Relaxed surfaces of ZrY2B5Be (P-6m2)

Miller indices refer to the conventional cell with roughly a = 3.3 Å, c = 11.3 Å. A slab's termination, or an adsorbate's site, needn't be the most stable one. Unless it was free, the lattice is the bulk crystal's, which may come from another functional.

A (0001) slab (5 B, 1 Be, 2 Y and 1 Zr atoms), relaxed in r2SCAN with the first 3 atoms held:
9
Lattice="3.3106 0 0 -1.6553 2.8671 0 0 0 24.6919" pbc="T T F"
B 1.655 0.956 11.627
B 0 1.911 11.618
Zr 0 0 13.358
Be 0 1.911 7.509
B 1.655 0.956 7.914
Y 0 0 9.597
B 1.655 0.956 15.091
B 0 1.911 15.093
Y 0 0 16.965

A (10-13) slab (25 B, 5 Be, 10 Y and 5 Zr atoms), relaxed in r2SCAN with the first 13 atoms held:
45
Lattice="3.3106 0 0 1.6553 14.2932 0 0 0 25.4242" pbc="T T F"
B 3.311 3.408 10.801
B 1.655 8.31 10.905
B 3.311 11.657 12.23
Be 3.311 2.258 12.328
B 1.655 7.153 12.426
Y 1.655 13.785 12.636
Zr 3.311 9.117 12.709
Y 1.655 4.45 12.782
B 1.655 11.074 12.987
B 1.655 1.683 13.091
B 3.311 6.585 13.195
B 1.655 9.932 14.52
Be 1.655 0.533 14.618
Y 3.311 2.843 7.803
Be 3.311 5.635 7.765
B 1.655 0.77 7.983
Y 1.655 8.084 8.155
B 1.655 10.719 8.174
Zr 3.311 12.506 8.236
B 1.655 5.315 8.304
B 3.311 0.202 8.496
B 3.311 10.095 8.747
Be 1.655 4.033 9.82
B 1.655 13.365 10.008
B 3.311 8.87 10.143
Y 1.656 1.286 10.411
Y 3.311 6.218 10.423
Zr 1.655 10.825 10.527
B 3.311 12.785 10.735
B 3.311 5.449 14.684
Zr 1.655 7.42 14.893
Y 3.31 2.684 15.023
Y 3.311 12.025 14.985
B 3.311 9.362 15.269
B 1.655 4.883 15.421
B 1.655 14.292 15.572
B 3.311 8.155 16.668
B 1.655 3.726 16.966
Be 1.655 12.969 17.109
Zr 3.31 5.736 17.184
B 1.655 7.534 17.254
B 3.31 3.186 17.447
Y 1.655 10.195 17.368
Y 1.655 0.923 17.518
B 3.31 12.304 17.513

A (10-12) slab (40 B, 8 Be, 16 Y and 8 Zr atoms), relaxed in r2SCAN with the first 24 atoms held:
72
Lattice="6.6212 0 0 0 12.7748 0 0 0 24.8444" pbc="T T F"
Zr 0 10.201 11.139
Zr 3.311 10.201 11.139
B 1.655 12.176 11.062
B 4.966 12.176 11.062
B 1.655 8.217 11.212
B 4.966 8.217 11.212
Be 0 3.385 11.993
Be 3.311 3.385 11.993
Y 1.655 5.622 12.047
Y 4.966 5.622 12.047
B 0 7.797 12.07
B 3.311 7.797 12.07
Y 0 0.718 12.793
Y 3.311 0.718 12.793
B 1.655 2.956 12.847
B 4.966 2.956 12.847
B 1.655 11.327 12.774
B 4.966 11.327 12.774
B 0 10.889 13.624
B 3.311 10.889 13.624
Zr 1.655 8.914 13.701
Zr 4.966 8.914 13.701
B 0 6.93 13.774
B 3.311 6.93 13.774
Y 6.619 2.196 6.647
Y 3.314 3.189 7.548
B 1.692 0.941 7.872
B 4.925 0.947 7.87
B 0.809 4.012 8.251
B 5.807 4.004 8.253
B 0.001 0.546 8.574
B 3.31 0.621 8.588
Zr 1.661 11.376 8.641
Zr 4.96 11.381 8.643
B 0 9.622 8.886
B 3.311 9.643 8.886
Y 0 7.028 9.278
Y 3.312 7.093 9.345
Be 1.847 4.797 9.422
Be 4.782 4.802 9.432
B 1.651 9.119 9.604
B 4.971 9.122 9.603
B 6.62 4.339 9.798
Y 1.636 2.096 10.148
Y 4.983 2.096 10.153
B 0 12.608 10.231
B 3.311 4.337 10.342
B 3.31 12.613 10.268
Be 1.653 2.012 14.603
B 1.656 6.514 14.576
B 4.965 6.509 14.61
Y 3.334 4.227 14.673
Y 6.6 4.23 14.66
Be 4.969 1.956 14.753
B 0.005 10.001 15.235
B 3.307 10.003 15.234
B 0.076 1.34 15.334
B 3.23 1.356 15.337
Y 4.967 12.103 15.545
Y 1.658 12.128 15.587
B 1.656 9.498 15.958
B 4.966 9.498 15.958
B 1.654 5.707 16.198
B 4.967 5.784 16.242
Zr 0.004 7.748 16.198
Zr 3.309 7.747 16.198
Be 3.972 1.992 16.807
Be 5.968 1.997 16.801
B 0.031 5.391 16.93
B 3.278 5.393 16.934
Y 1.659 3.381 17.465
Y 4.965 4.243 18.236

A (11-26) slab (45 B, 9 Be, 18 Y and 9 Zr atoms), relaxed in r2SCAN:
81
Lattice="5.7342 0 0 0 15.1313 0 0 0 25.5165" pbc="T T F"
Y 5.71 2.722 7.535
Be 4.875 5.382 7.601
B 0.854 5.939 7.704
Y 0.061 8.382 7.717
B 0.808 0.076 8.043
B 4.903 0.086 8.047
Zr 0 12.924 8.038
B 0.872 10.7 8.308
B 4.882 10.688 8.309
Be 1.83 4.466 8.644
Y 2.84 1.625 8.719
B 3.787 4.338 8.713
Y 2.88 7.051 8.95
B 1.912 14.197 9.039
B 3.811 14.193 9.03
B 1.877 9.566 9.246
B 3.877 9.555 9.234
Zr 2.872 11.839 9.166
B 0.965 3.186 9.987
Be 4.73 3.254 10.003
Y 5.727 5.916 10.186
Y 5.726 0.65 10.331
B 0.967 8.432 10.373
B 4.784 8.434 10.371
B 0.948 13.182 10.353
B 4.788 13.191 10.361
Zr 0.005 10.81 10.529
B 3.844 2.144 11.429
Be 1.953 2.161 11.358
Y 2.859 4.764 11.372
B 1.914 7.305 11.512
B 3.832 7.311 11.523
Y 2.861 14.66 11.499
Zr 2.872 9.692 11.59
B 1.928 12.108 11.571
B 3.813 12.1 11.562
Y 0.004 3.65 12.611
B 0.984 6.21 12.704
B 4.76 6.2 12.694
B 1.033 1.047 12.758
Be 4.762 1.047 12.758
Zr 0.007 8.612 12.758
B 0.984 11.014 12.813
B 4.76 11.024 12.822
Y 0.004 13.574 12.906
B 1.928 5.117 13.945
Zr 2.872 7.532 13.926
Y 2.861 2.565 14.017
B 3.813 5.125 13.954
B 1.914 9.92 14.004
B 3.832 9.913 13.994
Y 2.859 12.461 14.144
B 3.844 15.08 14.087
Be 1.953 15.064 14.159
Zr 0.005 6.415 14.988
B 0.967 8.793 15.143
B 4.784 8.791 15.146
Y 5.726 1.443 15.186
B 0.948 4.043 15.164
B 4.788 4.033 15.155
Y 5.727 11.309 15.33
B 0.965 14.039 15.53
Be 4.73 13.97 15.513
B 1.877 7.658 16.27
B 3.877 7.67 16.282
Zr 2.872 5.385 16.351
B 1.912 3.027 16.477
B 3.811 3.032 16.486
Y 2.88 10.174 16.566
Y 2.84 0.469 16.798
B 3.787 12.887 16.803
Be 1.83 12.758 16.872
B 0.872 6.525 17.208
B 4.882 6.536 17.208
B 0.808 2.017 17.474
B 4.903 2.007 17.469
Zr 0 4.301 17.479
Y 0.061 8.842 17.799
B 0.854 11.286 17.813
Be 4.875 11.842 17.915
Y 5.71 14.502 17.981

A (10-12) slab (80 B, 16 Be, 32 Y and 16 Zr atoms), relaxed in r2SCAN with the first 48 atoms held:
144
Lattice="13.2425 0 0 6.6212 12.7748 0 0 0 24.8444" pbc="T T F"
B 1.655 0.599 11.062
B 4.966 0.599 11.062
B 8.277 0.599 11.062
B 11.587 0.599 11.062
Zr 3.311 2.574 11.139
Zr 6.621 2.574 11.139
Zr 9.932 2.574 11.139
Zr 13.242 2.574 11.139
B 4.966 4.558 11.212
B 8.277 4.558 11.212
B 11.587 4.558 11.212
B 14.898 4.558 11.212
Y 4.966 7.153 12.047
Y 8.277 7.153 12.047
Y 11.587 7.153 12.047
Y 14.898 7.153 12.047
Be 6.621 9.39 11.993
Be 9.932 9.39 11.993
Be 13.242 9.39 11.993
Be 16.553 9.39 11.993
B 3.311 4.978 12.07
B 6.621 4.978 12.07
B 9.932 4.978 12.07
B 13.242 4.978 12.07
B 1.655 1.448 12.774
B 4.966 1.448 12.774
B 8.277 1.448 12.774
B 11.587 1.448 12.774
B 8.277 9.819 12.847
B 11.587 9.819 12.847
B 14.898 9.819 12.847
B 18.208 9.819 12.847
Y 6.621 12.057 12.793
Y 9.932 12.057 12.793
Y 13.242 12.057 12.793
Y 16.553 12.057 12.793
B 3.311 1.885 13.624
B 6.621 1.885 13.624
B 9.932 1.885 13.624
B 13.242 1.885 13.624
Zr 4.966 3.861 13.701
Zr 8.277 3.861 13.701
Zr 11.587 3.861 13.701
Zr 14.898 3.861 13.701
B 3.311 5.844 13.774
B 6.621 5.844 13.774
B 9.932 5.844 13.774
B 13.242 5.844 13.774
Y 6.623 10.573 6.651
Y 13.245 10.572 6.656
Y 16.557 9.585 7.549
Y 9.934 9.583 7.557
B 8.316 11.829 7.868
B 11.55 11.828 7.879
B 14.939 11.831 7.869
B 18.171 11.828 7.873
B 5.811 8.757 8.255
B 7.433 8.757 8.253
B 12.435 8.766 8.266
B 14.056 8.76 8.261
Zr 1.659 1.396 8.643
Zr 4.96 1.397 8.64
Zr 8.285 1.396 8.643
Zr 11.582 1.396 8.644
B 6.622 12.23 8.572
B 9.933 12.152 8.592
B 13.242 12.228 8.578
B 16.555 12.153 8.587
B 3.309 3.129 8.885
B 9.934 3.13 8.885
B 6.622 3.153 8.886
B 13.241 3.154 8.885
Y 3.311 5.677 9.337
Y 6.62 5.748 9.276
Y 9.931 5.68 9.345
Y 13.243 5.756 9.279
Be 4.775 7.972 9.429
Be 8.465 7.969 9.431
Be 11.398 7.971 9.433
Be 15.091 7.968 9.431
B 4.972 3.654 9.604
B 8.271 3.654 9.603
B 11.592 3.655 9.602
B 14.893 3.655 9.603
B 6.622 8.427 9.807
B 13.243 8.44 9.823
Y 8.254 10.673 10.143
Y 14.879 10.671 10.143
B 6.622 0.167 10.231
B 13.245 0.164 10.234
Y 11.608 10.678 10.161
Y 18.229 10.674 10.155
B 3.309 0.163 10.267
B 9.93 0.16 10.27
B 9.931 8.442 10.346
B 16.554 8.436 10.349
Be 8.245 10.808 14.526
Be 14.925 10.806 14.526
B 4.966 6.266 14.572
B 8.275 6.261 14.605
B 11.588 6.257 14.603
B 14.901 6.261 14.605
Y 6.654 8.521 14.627
Y 16.52 8.521 14.636
Be 18.21 10.73 14.746
Y 9.93 8.568 14.77
Y 13.246 8.566 14.755
Be 11.588 10.841 14.852
B 3.313 2.775 15.229
B 6.619 2.778 15.229
B 9.94 2.756 15.223
B 13.235 2.756 15.223
B 9.829 11.455 15.372
B 13.345 11.462 15.37
Y 11.586 0.63 15.524
Y 1.638 0.711 15.498
Y 8.291 0.714 15.499
Y 4.966 0.676 15.561
B 6.669 11.135 15.619
B 16.508 11.127 15.621
B 11.587 3.233 15.951
B 4.966 3.282 15.957
B 8.258 3.283 15.952
B 14.917 3.281 15.952
Zr 3.327 5.038 16.198
Zr 6.605 5.038 16.2
Zr 9.928 4.973 16.202
Zr 13.249 4.97 16.203
B 11.591 6.942 16.231
B 8.267 6.984 16.234
B 14.907 6.982 16.234
B 4.968 7.077 16.202
Be 8.342 10.881 16.507
Be 14.828 10.883 16.504
B 6.573 7.419 16.918
B 16.608 7.417 16.923
Be 10.46 10.654 16.894
Be 12.713 10.652 16.888
B 9.926 7.261 16.976
B 13.253 7.258 16.973
Y 18.215 9.663 17.228
Y 8.288 8.581 18.18
Y 14.892 8.586 18.173
Y 11.59 8.408 18.299
